Relaxed point defects in Pt3P5Sb (P3)

Each is one defect in a periodic cell, named by the atoms that it adds and removes. Nearby atoms may have rearranged, and its site needn't be the most stable one. Unless it was free, the lattice is the bulk crystal's, which may come from another functional.

One interstitial P atom (P61Pt36Sb12, charge -3), loosely relaxed in r2SCAN:
109
Lattice="8.2884 0 -10.1761 -4.1442 7.178 -10.1761 4.1442 7.178 10.1761" pbc="T T T"
Pt 4.14 7.177 -20.337
P 4.128 7.147 -16.584
Sb 4.138 7.15 -14.096
Pt 4.102 4.689 -13.393
Pt 6.301 8.333 -13.394
Pt 2.051 8.448 -13.384
P 6.216 4.876 -12.189
P 5.09 10.069 -12.196
P 1.195 6.602 -12.112
P 7.395 1.881 -11.426
P 2.945 5.44 -11.425
P -2.073 7.03 -11.393
P 6.249 6.956 -11.437
P 3.284 9.046 -11.438
P 7.106 12.631 -11.432
Pt 6.231 3.571 -10.16
Pt 4.179 7.128 -10.207
Pt 2.08 10.743 -10.21
Pt 6.234 10.757 -10.198
Pt 2.058 3.596 -10.124
Pt 8.296 7.098 -10.149
Pt 0.006 7.168 -10.128
P 4.157 11.952 -9.677
P 8.288 4.742 -9.578
P 0.011 4.779 -9.573
P 5.368 8.843 -9.007
P 5.064 5.296 -8.898
P 2.097 7.274 -8.91
P 2.055 9.372 -8.265
P 6.205 2.207 -8.191
P 3.268 4.255 -8.173
P -1.181 7.845 -8.18
P 7.135 7.837 -8.216
P 7.402 11.418 -8.207
P 4.15 12.007 -7.471
P 0.005 4.788 -7.375
P 8.294 4.765 -7.386
Pt 4.098 9.507 -7.146
Pt 4.161 2.373 -7.013
Pt 0.009 9.548 -7.03
Pt 8.293 9.557 -7.019
Pt 8.208 2.355 -6.88
Pt 2.141 5.924 -6.868
Pt -2.052 6.048 -6.884
Pt 6.257 6.043 -6.901
Pt 6.269 13.075 -6.918
P 4.153 7.187 -6.426
Sb 2.088 2.467 -5.481
Sb 5.273 4.128 -5.474
Sb 9.211 7.705 -5.467
Sb -2.057 9.64 -5.475
Sb 6.195 9.635 -5.496
P 3.401 10.871 -5.475
Sb 9.391 11.303 -5.469
Sb 1.035 11.406 -5.546
Sb 5.031 0.481 -5.436
Sb 0.999 7.773 -5.431
P -1.05 2.974 -4.644
P 7.251 2.97 -4.639
P 2.068 4.763 -4.631
P 10.369 4.756 -4.626
P 7.248 6.52 -4.622
P -0.998 6.564 -4.635
P 6.195 11.969 -4.594
P 2.991 13.743 -4.571
Sb 4.146 7.172 -3.914
P 3.455 9.972 -3.636
Pt -0.005 4.745 -3.319
Pt 8.313 4.756 -3.338
Pt 2.137 1.221 -3.193
Pt 4.092 4.696 -3.225
Pt 6.343 8.308 -3.189
Pt 10.33 8.429 -3.227
Pt -0.017 11.885 -3.196
Pt 1.96 8.346 -3.061
Pt 4.129 12.161 -3.06
P 4.142 2.374 -2.679
P -0.019 9.543 -2.654
P 8.295 9.55 -2.68
P 0.913 2.916 -1.997
P 6.213 4.893 -2.031
P 1.116 6.423 -1.976
P 9.458 6.507 -2.023
P 5.103 10.052 -2.026
P 2.063 12.117 -1.932
P 2.939 5.411 -1.253
P 6.23 6.969 -1.246
P 3.27 9.019 -1.127
P 4.141 2.38 -0.519
P 0.01 9.542 -0.498
P 8.284 9.57 -0.516
Pt 2.052 3.571 0.021
Pt 4.144 7.129 0.025
Pt 8.289 7.154 -0.017
Pt 2.093 10.768 0.051
P 5.062 5.281 1.223
P 1.145 1.713 1.296
P 2.082 7.274 1.289
P 10.36 7.298 1.269
P 5.294 8.917 1.275
P 0.917 12.49 1.286
P 7.129 7.881 1.939
P 3.265 4.239 1.96
P 2.063 9.383 1.997
Pt 6.18 6.128 3.147
Pt 2.134 5.906 3.29
Pt 4.056 9.546 3.297
P 4.141 7.179 3.758
Sb 4.163 7.172 6.258

One interstitial P atom (P61Pt36Sb12, charge +2, atomic moments summing to 0.7 μB), loosely relaxed in r2SCAN:
109
Lattice="8.2884 0 -10.1761 -4.1442 7.178 -10.1761 4.1442 7.178 10.1761" pbc="T T T"
P 4.144 7.157 -16.607
Sb 4.157 7.167 -14.116
Pt 4.094 4.686 -13.419
Pt 6.311 8.338 -13.42
Pt 2.11 8.519 -13.392
P 6.21 4.899 -12.208
P 5.101 10.095 -12.214
P 1.307 6.751 -12.064
P 6.238 6.988 -11.454
P 7.392 1.882 -11.439
P 2.971 5.468 -11.446
P -2.116 7.025 -11.353
P 3.307 9.087 -11.436
P 7.047 12.639 -11.43
Pt 2.068 3.603 -10.197
Pt 6.235 3.579 -10.193
Pt 4.178 7.168 -10.186
Pt 2.104 10.756 -10.188
Pt 6.214 10.768 -10.187
Pt 8.244 0.016 -10.148
Pt 0.019 7.197 -10.097
P 0.002 4.788 -9.612
P 8.29 4.762 -9.628
P 4.151 11.94 -9.627
P 5.079 5.31 -8.932
P 2.1 7.303 -8.894
P 5.321 8.892 -8.936
P 6.212 2.223 -8.217
P 3.262 4.252 -8.235
P 7.137 7.831 -8.245
P -1.185 7.868 -8.172
P 2.075 9.401 -8.216
P 7.412 11.402 -8.221
P 0.014 4.765 -7.41
P 8.302 4.766 -7.427
P 4.143 11.944 -7.431
Pt 4.161 2.394 -7.064
Pt 8.34 9.523 -7.072
Pt 0.029 9.571 -7.015
Pt 8.211 2.367 -6.905
Pt 2.139 5.896 -6.908
Pt -2.044 6.039 -6.894
Pt 6.258 6.033 -6.922
Pt 4.086 9.498 -6.944
Pt 6.266 13.062 -6.913
P 4.161 7.125 -6.454
Sb 6.289 9.497 -5.571
Sb 5.149 0.576 -5.499
Sb 2.1 2.493 -5.51
Sb 5.271 4.121 -5.492
Sb 0.941 7.699 -5.497
Sb 9.269 7.704 -5.499
Sb -2.057 9.657 -5.496
Sb 1.146 11.344 -5.454
Sb 9.438 11.271 -5.502
P 3.113 9.979 -4.766
P 7.275 3.005 -4.673
P 10.338 4.766 -4.667
P 7.298 6.523 -4.675
P 6.36 11.792 -4.737
P -1.017 2.967 -4.639
P 2.065 4.765 -4.625
P -1.027 6.549 -4.64
Sb 4.158 7.128 -3.958
P 4.561 11.227 -3.582
Pt 8.298 4.766 -3.369
Pt 0.002 4.766 -3.343
Pt 6.343 8.255 -3.253
Pt 2.156 1.201 -3.218
Pt 4.094 4.696 -3.231
Pt 2.05 8.419 -3.245
Pt 10.336 8.439 -3.231
Pt -0.125 11.892 -3.216
Pt 3.609 13.042 -2.931
P 4.16 2.396 -2.68
P -0.005 9.546 -2.703
P 8.304 9.531 -2.697
P 0.923 2.914 -2.01
P 6.225 4.871 -2.037
P 1.161 6.504 -2.03
P 9.426 6.516 -2.03
P 5.179 9.863 -1.971
P 1.779 12.119 -1.889
P 2.954 5.436 -1.275
P 6.248 6.94 -1.266
P 3.24 9.049 -1.28
P 4.151 2.398 -0.509
P 0.002 9.546 -0.535
P 8.301 9.556 -0.533
Pt 2.063 3.591 0.001
Pt 0.004 7.134 -0.023
Pt 8.283 7.14 -0.005
Pt 4.151 7.151 -0.026
Pt 2.077 10.759 0.008
P 5.065 5.297 1.233
P 2.089 7.279 1.241
P 1.144 1.734 1.282
P 10.346 7.293 1.279
P 5.293 8.9 1.255
P 0.912 12.491 1.284
P 7.118 7.867 1.931
P 2.098 9.376 1.949
P 3.272 4.24 1.957
Pt 6.213 6.073 3.212
Pt 2.136 5.896 3.252
Pt 4.077 9.529 3.274
P 4.124 7.157 3.734
P 7.129 6.805 5.276
Sb 4.136 7.169 6.241

One interstitial P atom (P61Pt36Sb12, charge -2, atomic moments summing to 0.8 μB), loosely relaxed in r2SCAN:
109
Lattice="8.2884 0 -10.1761 -4.1442 7.178 -10.1761 4.1442 7.178 10.1761" pbc="T T T"
Pt 4.141 7.177 -20.332
P 4.13 7.15 -16.585
Sb 4.139 7.152 -14.098
Pt 4.099 4.691 -13.396
Pt 6.3 8.334 -13.396
Pt 2.053 8.454 -13.383
P 6.212 4.877 -12.189
P 5.086 10.074 -12.198
P 1.193 6.601 -12.117
P 7.395 1.879 -11.423
P 2.945 5.442 -11.428
P -2.074 7.032 -11.393
P 6.246 6.957 -11.438
P 3.282 9.049 -11.437
P 7.107 12.633 -11.431
Pt 6.232 3.572 -10.159
Pt 4.177 7.132 -10.204
Pt 8.292 7.099 -10.151
Pt 2.085 10.747 -10.203
Pt 6.233 10.759 -10.201
Pt 2.056 3.6 -10.138
Pt 0.004 7.169 -10.131
P 4.16 11.954 -9.678
P 8.286 4.743 -9.58
P 0.008 4.781 -9.575
P 5.368 8.845 -9.009
P 5.067 5.3 -8.899
P 2.092 7.273 -8.91
P 2.055 9.37 -8.262
P 6.204 2.207 -8.191
P 3.267 4.255 -8.18
P -1.179 7.845 -8.181
P 7.134 7.834 -8.216
P 7.404 11.419 -8.209
P 4.156 12.002 -7.473
P 0.006 4.786 -7.377
P 8.293 4.764 -7.387
Pt 4.1 9.504 -7.145
Pt 4.155 2.372 -7.015
Pt 0.01 9.545 -7.025
Pt 8.294 9.556 -7.022
Pt 8.207 2.356 -6.881
Pt 2.142 5.918 -6.869
Pt -2.048 6.049 -6.877
Pt 6.25 6.039 -6.896
Pt 6.268 13.077 -6.916
P 4.15 7.185 -6.429
Sb 2.086 2.473 -5.478
Sb 5.271 4.123 -5.473
Sb 9.219 7.71 -5.47
Sb -2.059 9.643 -5.475
Sb 6.199 9.634 -5.503
P 3.41 10.864 -5.469
Sb 9.394 11.301 -5.47
Sb 1.039 11.39 -5.536
Sb 5.047 0.494 -5.443
Sb 0.998 7.765 -5.431
P -1.048 2.974 -4.643
P 7.253 2.972 -4.639
P 2.066 4.764 -4.626
P 10.369 4.757 -4.624
P 7.256 6.531 -4.627
P -0.996 6.563 -4.633
P 6.196 11.961 -4.596
P 3.016 13.764 -4.58
Sb 4.142 7.167 -3.918
P 3.458 9.963 -3.634
Pt -0.008 4.746 -3.319
Pt 8.307 4.759 -3.342
Pt 2.139 1.216 -3.2
Pt 4.094 4.696 -3.226
Pt 6.336 8.313 -3.2
Pt 10.329 8.434 -3.224
Pt -0.018 11.885 -3.197
Pt 1.964 8.347 -3.054
Pt 4.125 12.152 -3.079
P 4.142 2.376 -2.677
P -0.021 9.543 -2.651
P 8.291 9.552 -2.681
P 0.914 2.914 -1.994
P 6.215 4.894 -2.029
P 1.118 6.422 -1.973
P 9.458 6.507 -2.024
P 5.078 10.038 -2.026
P 2.058 12.12 -1.932
P 2.944 5.411 -1.251
P 6.231 6.972 -1.249
P 3.258 9.01 -1.123
P 4.142 2.383 -0.516
P 0.008 9.543 -0.496
P 8.283 9.571 -0.518
Pt 2.057 3.577 0.024
Pt 4.145 7.132 0.03
Pt 8.29 7.155 -0.019
Pt 2.092 10.765 0.05
P 5.066 5.286 1.235
P 1.147 1.715 1.296
P 2.078 7.273 1.289
P 10.359 7.297 1.269
P 5.296 8.915 1.277
P 0.921 12.491 1.29
P 7.127 7.874 1.938
P 3.266 4.238 1.968
P 2.064 9.382 1.997
Pt 6.184 6.116 3.17
Pt 2.131 5.905 3.29
Pt 4.059 9.544 3.296
P 4.136 7.175 3.759
Sb 4.156 7.172 6.258

Pt in place of one Sb atom (P60Pt37Sb11, charge +1), loosely relaxed in r2SCAN:
108
Lattice="8.2884 0 -10.1761 -4.1442 7.178 -10.1761 4.1442 7.178 10.1761" pbc="T T T"
P 4.162 7.191 -16.598
Sb 4.149 7.181 -14.11
Pt 4.092 4.713 -13.413
Pt 2.037 8.44 -13.399
Pt 6.293 8.364 -13.359
P 6.207 4.909 -12.214
P 1.149 6.515 -12.192
P 5.066 10.081 -12.16
P 7.401 1.882 -11.45
P 2.942 5.448 -11.445
P -2.062 6.989 -11.441
P 6.215 6.99 -11.435
P 3.242 9.061 -11.431
P 7.095 12.62 -11.45
Pt 2.061 3.598 -10.172
Pt 6.24 3.592 -10.183
Pt -0.01 7.155 -10.177
Pt 4.134 7.18 -10.183
Pt 8.278 7.159 -10.183
Pt 2.081 10.762 -10.168
Pt 6.204 10.777 -10.167
P -0.003 4.775 -9.606
P 8.284 4.782 -9.629
P 4.144 11.952 -9.598
P 5.065 5.32 -8.913
P 2.059 7.297 -8.903
P 5.287 8.909 -8.903
P 6.213 2.216 -8.234
P 3.263 4.253 -8.21
P -1.194 7.878 -8.206
P 7.106 7.858 -8.212
P 2.06 9.399 -8.199
P 7.413 11.427 -8.205
P 0.002 4.776 -7.404
P 8.273 4.785 -7.428
P 4.158 11.96 -7.398
Pt 4.163 2.385 -7.029
Pt 0.004 9.583 -7.039
Pt 8.289 9.552 -7.023
Pt 8.191 2.391 -6.931
Pt 2.126 5.916 -6.898
Pt 6.24 6.048 -6.904
Pt -2.047 6.063 -6.901
Pt 4.061 9.547 -6.886
Pt 6.289 13.091 -6.893
P 4.142 7.164 -6.423
Sb 5.094 0.54 -5.477
Sb 2.081 2.477 -5.491
Sb 5.282 4.123 -5.473
Sb 0.939 7.737 -5.482
Sb 9.242 7.7 -5.487
Sb 6.227 9.658 -5.478
Sb 1.13 11.303 -5.483
Sb 9.413 11.305 -5.486
Pt -2.089 9.724 -5.446
P 10.354 4.609 -4.678
P -1.037 2.977 -4.645
P 7.274 2.965 -4.64
P 2.065 4.769 -4.643
P 7.271 6.548 -4.632
P -1.038 6.59 -4.647
P 3.111 10.154 -4.635
P 6.207 11.951 -4.634
P 3.115 13.739 -4.641
Sb 4.148 7.165 -3.935
Pt 8.298 4.741 -3.34
Pt 0.003 4.776 -3.348
Pt 4.14 11.951 -3.342
Pt 2.149 1.163 -3.239
Pt 4.088 4.707 -3.232
Pt 6.299 8.345 -3.226
Pt 2.046 8.438 -3.227
Pt 10.33 8.436 -3.234
Pt -0.054 11.859 -3.236
P 4.134 2.38 -2.695
P 0.01 9.549 -2.686
P 8.289 9.556 -2.697
P 0.924 2.906 -2.031
P 6.206 4.905 -2.015
P 1.156 6.52 -2.025
P 9.447 6.504 -2.024
P 5.074 10.087 -2.013
P 2.067 12.079 -2.016
P 2.945 5.449 -1.272
P 6.231 6.988 -1.261
P 3.26 9.059 -1.262
P 4.134 2.386 -0.533
P 0.004 9.569 -0.522
P 8.287 9.565 -0.529
Pt 2.055 3.599 -0.014
Pt 4.147 7.167 -0.005
Pt 8.283 7.15 0.003
Pt 2.094 10.76 0.002
Pt 0.001 14.342 -0.01
P 1.142 1.732 1.247
P 5.064 5.316 1.264
P 2.074 7.295 1.262
P 10.378 7.286 1.266
P 5.295 8.901 1.271
P 0.927 12.489 1.265
P 3.256 4.245 1.944
P 7.117 7.856 1.967
P 2.058 9.392 1.968
Pt 2.123 5.879 3.26
Pt 6.245 6.043 3.275
Pt 4.06 9.534 3.276
P 4.139 7.147 3.745
Sb 4.136 7.146 6.234

Pt in place of one Sb atom (P60Pt37Sb11, charge -1), loosely relaxed in r2SCAN:
108
Lattice="8.2884 0 -10.1761 -4.1442 7.178 -10.1761 4.1442 7.178 10.1761" pbc="T T T"
P 4.175 7.232 -16.608
Sb 4.184 7.22 -14.102
Pt 4.095 4.736 -13.409
Pt 2.048 8.456 -13.406
Pt 6.318 8.394 -13.296
P 6.206 4.918 -12.187
P 1.161 6.531 -12.192
P 5.078 10.101 -12.169
P 7.401 1.888 -11.448
P 2.949 5.463 -11.442
P -2.057 6.999 -11.437
P 6.229 6.982 -11.408
P 3.261 9.072 -11.43
P 7.09 12.627 -11.447
Pt 2.063 3.608 -10.176
Pt 6.23 3.584 -10.184
Pt -0.008 7.165 -10.17
Pt 4.137 7.174 -10.163
Pt 8.287 7.154 -10.162
Pt 2.085 10.769 -10.171
Pt 6.205 10.788 -10.158
P 0.004 4.788 -9.6
P 8.283 4.787 -9.62
P 4.143 11.959 -9.599
P 5.061 5.314 -8.91
P 2.06 7.314 -8.896
P 5.296 8.912 -8.899
P 6.194 2.226 -8.221
P 3.255 4.26 -8.204
P -1.2 7.886 -8.215
P 7.113 7.864 -8.201
P 2.052 9.412 -8.194
P 7.418 11.443 -8.197
P 0.001 4.796 -7.396
P 8.296 4.783 -7.423
P 4.156 11.969 -7.399
Pt -0.035 9.591 -7.066
Pt 4.141 2.387 -7.031
Pt 8.208 2.404 -6.987
Pt 8.301 9.565 -7.016
Pt 2.123 5.929 -6.886
Pt 6.243 6.048 -6.907
Pt -2.051 6.076 -6.911
Pt 4.063 9.557 -6.889
Pt 6.289 13.111 -6.895
P 4.144 7.174 -6.424
Sb 5.097 0.558 -5.479
Sb 2.08 2.495 -5.479
Sb 5.28 4.124 -5.476
Sb 9.247 7.697 -5.484
Sb 0.913 7.762 -5.485
Sb 6.232 9.676 -5.479
Sb 1.094 11.305 -5.487
Sb 9.417 11.328 -5.48
Pt -2.128 9.624 -5.42
P 7.29 2.98 -4.664
P -1.039 2.991 -4.64
P 10.361 4.513 -4.643
P 2.054 4.789 -4.638
P -1.052 6.622 -4.607
P 7.269 6.553 -4.636
P 3.098 10.177 -4.638
P 6.22 11.972 -4.639
P 3.123 13.749 -4.638
Sb 4.144 7.186 -3.937
Pt -0.004 4.79 -3.335
Pt 8.295 4.756 -3.329
Pt 4.153 11.965 -3.335
Pt 2.149 1.174 -3.235
Pt 4.088 4.724 -3.232
Pt 6.303 8.358 -3.232
Pt 10.331 8.445 -3.232
Pt 2.041 8.459 -3.225
Pt -0.048 11.87 -3.22
P 4.142 2.391 -2.699
P 0.007 9.571 -2.669
P 8.291 9.571 -2.699
P 0.921 2.914 -2.031
P 6.199 4.917 -2.02
P 1.154 6.534 -2.015
P 9.447 6.506 -2.03
P 5.075 10.097 -2.02
P 2.078 12.093 -2.015
P 2.946 5.465 -1.272
P 6.223 6.999 -1.264
P 3.261 9.074 -1.26
P 4.142 2.395 -0.537
P 0.015 9.577 -0.508
P 8.288 9.569 -0.531
Pt 2.058 3.607 -0.023
Pt 4.147 7.183 0
Pt 8.278 7.152 -0.005
Pt 2.1 10.775 0.01
P 1.148 1.744 1.24
P 5.06 5.322 1.264
P 2.082 7.308 1.274
P 10.366 7.304 1.259
P 5.296 8.911 1.271
P 0.926 12.505 1.266
P 3.248 4.254 1.941
P 7.111 7.861 1.964
P 2.068 9.404 1.976
Pt 2.135 5.882 3.268
Pt 6.244 6.048 3.282
Pt 4.067 9.55 3.283
P 4.14 7.158 3.754
Sb 4.137 7.15 6.243
Pt 4.143 7.177 10.164

Pt in place of one Sb atom (P60Pt37Sb11, charge -3, atomic moments summing to 1.5 μB), loosely relaxed in r2SCAN:
108
Lattice="8.2884 0 -10.1761 -4.1442 7.178 -10.1761 4.1442 7.178 10.1761" pbc="T T T"
P 4.17 7.233 -16.614
Sb 4.201 7.223 -14.111
Pt 4.091 4.73 -13.41
Pt 2.056 8.443 -13.409
Pt 6.328 8.349 -13.26
P 6.206 4.905 -12.187
P 1.161 6.524 -12.193
P 5.089 10.089 -12.185
P 7.085 12.618 -11.46
P 7.406 1.881 -11.447
P 2.948 5.456 -11.442
P -2.052 6.988 -11.439
P 6.228 6.962 -11.39
P 3.271 9.065 -11.436
Pt 2.063 3.596 -10.177
Pt 6.222 3.57 -10.186
Pt 8.287 7.141 -10.159
Pt -0.005 7.16 -10.169
Pt 4.142 7.155 -10.161
Pt 2.089 10.762 -10.181
Pt 6.203 10.78 -10.166
P 0.006 4.784 -9.601
P 8.282 4.772 -9.616
P 4.141 11.949 -9.605
P 5.058 5.298 -8.906
P 2.066 7.312 -8.899
P 5.296 8.9 -8.903
P 6.184 2.213 -8.222
P 3.252 4.249 -8.202
P -1.197 7.886 -8.206
P 7.116 7.856 -8.201
P 2.059 9.406 -8.204
P 7.418 11.438 -8.206
P 0.001 4.791 -7.399
P 8.293 4.768 -7.42
P 4.148 11.953 -7.404
Pt -0.02 9.577 -7.076
Pt 4.132 2.374 -7.033
Pt 8.173 2.407 -6.982
Pt 8.302 9.561 -7.018
Pt 2.119 5.923 -6.888
Pt 6.243 6.04 -6.907
Pt -2.049 6.065 -6.917
Pt 4.07 9.54 -6.9
Pt 6.285 13.102 -6.91
P 4.142 7.161 -6.428
Sb 5.103 0.549 -5.486
Sb 2.079 2.495 -5.477
Sb 5.304 4.099 -5.468
Sb 9.245 7.69 -5.48
Sb 0.893 7.762 -5.487
Sb 6.231 9.676 -5.482
Sb 1.074 11.288 -5.496
Sb 9.417 11.325 -5.48
Pt -2.15 9.536 -5.414
P 7.348 2.965 -4.677
P 10.34 4.475 -4.709
P -1.04 2.988 -4.641
P 2.05 4.791 -4.636
P 7.264 6.547 -4.64
P -1.064 6.628 -4.606
P 3.088 10.17 -4.648
P 6.222 11.974 -4.64
P 3.125 13.74 -4.645
Sb 4.14 7.172 -3.942
Pt -0.005 4.781 -3.334
Pt 8.295 4.766 -3.336
Pt 4.148 11.956 -3.338
Pt 2.149 1.165 -3.237
Pt 4.09 4.714 -3.233
Pt 2.036 8.446 -3.229
Pt 6.297 8.353 -3.24
Pt 10.332 8.441 -3.229
Pt -0.053 11.861 -3.228
P 4.149 2.382 -2.7
P -0.004 9.558 -2.68
P 8.287 9.564 -2.7
P 0.926 2.903 -2.026
P 6.207 4.905 -2.028
P 1.151 6.519 -2.015
P 9.445 6.502 -2.037
P 5.071 10.091 -2.025
P 2.073 12.083 -2.02
P 2.945 5.454 -1.272
P 6.225 6.987 -1.271
P 3.258 9.069 -1.267
P 4.146 2.387 -0.537
P 0.016 9.57 -0.517
P 8.287 9.558 -0.537
Pt 2.063 3.593 -0.016
Pt 8.281 7.144 -0.01
Pt 4.146 7.178 -0.013
Pt 2.102 10.771 0.008
P 10.365 7.298 1.25
P 1.146 1.737 1.253
P 5.053 5.31 1.262
P 2.084 7.304 1.261
P 5.293 8.9 1.268
P 0.926 12.5 1.259
P 3.243 4.241 1.96
P 7.108 7.849 1.959
P 2.067 9.395 1.969
Pt 2.124 5.887 3.258
Pt 6.236 6.041 3.28
Pt 4.067 9.543 3.281
P 4.129 7.147 3.753
Sb 4.132 7.138 6.239
Pt 4.148 7.169 10.155

Pt in place of one Sb atom (P60Pt37Sb11, charge -2, atomic moments summing to 0.8 μB), loosely relaxed in r2SCAN:
108
Lattice="8.2884 0 -10.1761 -4.1442 7.178 -10.1761 4.1442 7.178 10.1761" pbc="T T T"
P 4.176 7.221 -16.61
Sb 4.194 7.217 -14.109
Pt 4.092 4.726 -13.41
Pt 2.052 8.445 -13.41
Pt 6.323 8.352 -13.265
P 6.206 4.904 -12.185
P 1.163 6.521 -12.195
P 5.086 10.085 -12.181
P 7.088 12.616 -11.459
P 7.403 1.881 -11.448
P 2.949 5.454 -11.442
P -2.055 6.987 -11.443
P 6.228 6.962 -11.39
P 3.263 9.065 -11.432
Pt 2.063 3.596 -10.178
Pt 6.227 3.572 -10.181
Pt 8.288 7.141 -10.161
Pt -0.008 7.158 -10.174
Pt 4.137 7.16 -10.16
Pt 2.081 10.764 -10.173
Pt 6.204 10.78 -10.165
P 0.004 4.781 -9.604
P 8.283 4.776 -9.616
P 4.141 11.948 -9.602
P 5.06 5.304 -8.906
P 2.055 7.308 -8.896
P 5.294 8.903 -8.902
P 6.2 2.213 -8.219
P 3.254 4.25 -8.204
P -1.201 7.878 -8.216
P 7.114 7.857 -8.204
P 2.045 9.401 -8.199
P 7.417 11.437 -8.204
P 0.001 4.785 -7.402
P 8.296 4.772 -7.419
P 4.148 11.959 -7.401
Pt -0.041 9.586 -7.069
Pt 4.142 2.377 -7.032
Pt 8.211 2.397 -6.977
Pt 8.298 9.559 -7.019
Pt 2.12 5.92 -6.889
Pt 6.244 6.045 -6.905
Pt -2.051 6.06 -6.92
Pt 4.057 9.546 -6.893
Pt 6.288 13.102 -6.906
P 4.14 7.164 -6.426
Sb 5.099 0.547 -5.483
Sb 2.078 2.491 -5.481
Sb 5.284 4.115 -5.476
Sb 9.246 7.694 -5.483
Sb 0.903 7.755 -5.489
Sb 6.228 9.673 -5.483
Sb 1.086 11.297 -5.494
Sb 9.417 11.32 -5.481
Pt -2.123 9.538 -5.406
P 7.298 2.973 -4.668
P 10.36 4.483 -4.711
P -1.037 2.987 -4.641
P 2.049 4.786 -4.637
P 7.271 6.544 -4.639
P -1.064 6.626 -4.608
P 3.091 10.169 -4.645
P 6.221 11.97 -4.639
P 3.123 13.74 -4.643
Sb 4.141 7.173 -3.94
Pt 8.297 4.749 -3.338
Pt -0.003 4.782 -3.333
Pt 4.15 11.956 -3.34
Pt 2.149 1.165 -3.238
Pt 4.085 4.713 -3.232
Pt 2.038 8.449 -3.231
Pt 6.3 8.351 -3.238
Pt 10.333 8.441 -3.234
Pt -0.047 11.862 -3.227
P 4.145 2.382 -2.701
P -0.003 9.558 -2.679
P 8.289 9.562 -2.7
P 0.923 2.903 -2.028
P 6.203 4.902 -2.025
P 1.151 6.524 -2.017
P 9.449 6.495 -2.04
P 5.074 10.09 -2.025
P 2.074 12.082 -2.022
P 2.943 5.455 -1.274
P 6.229 6.986 -1.271
P 3.26 9.069 -1.268
P 4.14 2.387 -0.539
P 0.015 9.568 -0.516
P 8.289 9.559 -0.535
Pt 2.058 3.597 -0.019
Pt 8.282 7.142 -0.007
Pt 4.148 7.178 -0.015
Pt 2.101 10.77 0.005
P 1.147 1.734 1.244
P 5.055 5.318 1.262
P 2.086 7.306 1.26
P 10.37 7.294 1.254
P 5.293 8.901 1.267
P 0.925 12.497 1.257
P 3.243 4.254 1.947
P 7.112 7.854 1.959
P 2.065 9.397 1.968
Pt 2.127 5.89 3.259
Pt 6.239 6.046 3.278
Pt 4.065 9.541 3.279
P 4.131 7.149 3.753
Sb 4.135 7.14 6.238
Pt 4.144 7.167 10.156

Pt in place of one Sb atom (P60Pt37Sb11, charge -4, atomic moments summing to 0.8 μB), loosely relaxed in r2SCAN:
108
Lattice="8.2884 0 -10.1761 -4.1442 7.178 -10.1761 4.1442 7.178 10.1761" pbc="T T T"
P 4.168 7.244 -16.617
Sb 4.208 7.238 -14.118
Pt 4.095 4.733 -13.412
Pt 2.056 8.442 -13.407
Pt 6.33 8.344 -13.245
P 6.211 4.906 -12.188
P 1.16 6.522 -12.196
P 5.091 10.09 -12.183
P 7.084 12.621 -11.46
P 7.412 1.883 -11.449
P 2.949 5.457 -11.445
P -2.051 6.984 -11.439
P 6.226 6.959 -11.384
P 3.273 9.065 -11.435
Pt 2.065 3.598 -10.176
Pt 6.222 3.569 -10.188
Pt 8.286 7.145 -10.16
Pt -0.005 7.161 -10.169
Pt 4.141 7.153 -10.157
Pt 2.086 10.759 -10.177
Pt 6.202 10.78 -10.167
P 0.007 4.786 -9.6
P 8.282 4.774 -9.616
P 4.137 11.947 -9.602
P 5.058 5.295 -8.905
P 2.062 7.318 -8.901
P 5.294 8.899 -8.903
P 6.174 2.212 -8.23
P 3.252 4.25 -8.197
P -1.199 7.893 -8.206
P 7.115 7.857 -8.199
P 2.051 9.404 -8.198
P 7.417 11.437 -8.209
P -0.003 4.795 -7.4
P 8.292 4.764 -7.419
P 4.145 11.951 -7.398
Pt -0.035 9.584 -7.064
Pt 4.13 2.373 -7.03
Pt 8.151 2.406 -7
Pt 8.302 9.562 -7.018
Pt 2.113 5.926 -6.892
Pt 6.244 6.036 -6.906
Pt -2.055 6.069 -6.926
Pt 4.069 9.535 -6.901
Pt 6.289 13.098 -6.923
P 4.14 7.155 -6.428
Sb 5.114 0.545 -5.491
Sb 2.078 2.502 -5.472
Sb 5.326 4.085 -5.461
Sb 9.248 7.69 -5.48
Sb 0.884 7.764 -5.484
Sb 6.23 9.68 -5.48
Sb 1.07 11.291 -5.49
Sb 9.418 11.332 -5.482
Pt -2.189 9.502 -5.412
P 7.389 2.948 -4.682
P 10.348 4.458 -4.725
P -1.037 2.994 -4.641
P 2.054 4.803 -4.635
P 7.27 6.542 -4.64
P -1.079 6.636 -4.608
P 3.086 10.167 -4.65
P 6.228 11.981 -4.636
P 3.13 13.738 -4.648
Sb 4.14 7.168 -3.943
Pt 0 4.785 -3.338
Pt 8.301 4.77 -3.33
Pt 4.149 11.949 -3.337
Pt 2.148 1.162 -3.237
Pt 4.096 4.71 -3.231
Pt 6.3 8.348 -3.24
Pt 2.035 8.447 -3.228
Pt 10.335 8.443 -3.227
Pt -0.047 11.867 -3.22
P 4.15 2.379 -2.702
P -0.006 9.561 -2.681
P 8.287 9.566 -2.701
P 0.93 2.905 -2.026
P 6.214 4.897 -2.029
P 1.15 6.518 -2.015
P 9.448 6.504 -2.037
P 5.074 10.088 -2.025
P 2.077 12.081 -2.02
P 2.948 5.457 -1.274
P 6.223 6.98 -1.27
P 3.26 9.069 -1.266
P 4.144 2.387 -0.538
P 0.016 9.572 -0.518
P 8.287 9.559 -0.54
Pt 2.064 3.595 -0.016
Pt 8.279 7.145 -0.009
Pt 4.144 7.18 -0.011
Pt 2.104 10.774 0.011
P 10.362 7.296 1.245
P 1.146 1.741 1.252
P 5.049 5.309 1.265
P 2.081 7.305 1.26
P 5.294 8.901 1.268
P 0.924 12.501 1.255
P 3.237 4.246 1.964
P 7.106 7.849 1.961
P 2.068 9.394 1.968
Pt 2.125 5.891 3.261
Pt 6.232 6.041 3.28
Pt 4.069 9.547 3.279
P 4.126 7.15 3.755
Sb 4.13 7.137 6.237
Pt 4.149 7.173 10.154
